Relaxed point defects in Zr5Ca2O12 (P-1)

Each is one defect in a periodic cell, named by the atoms that it adds and removes. Nearby atoms may have rearranged, and its site needn't be the most stable one. Unless it was free, the lattice is the bulk crystal's, which may come from another functional.

One interstitial He atom (Ca2HeO12Zr5), relaxed in r2SCAN with the lattice free:
20
Lattice="-1.118 6.19 -0.0175 -2.0909 4.9953 6.1358 6.3642 0.0011 0.005" pbc="T T T"
O 5.762 1.879 0.484
O 3.328 5.594 0.543
Ca 3.418 1.686 0.797
O 1.85 3.405 1.187
Zr -0.081 3.394 1.828
O -0.64 5.47 1.878
Zr 2.954 4.812 2.359
O 4.256 3.145 2.664
O 2.025 6.726 2.668
O 1.122 4.433 3.381
O -1.04 8.027 3.372
Zr 0.207 6.344 3.695
O 3.917 5.745 4.129
Zr 3.278 7.748 4.202
He 1.822 9.878 4.533
O 1.352 7.685 4.885
Ca -0.251 9.446 5.27
O -0.137 5.537 5.554
O -2.55 9.222 5.611
Zr -2.048 4.987 6.123
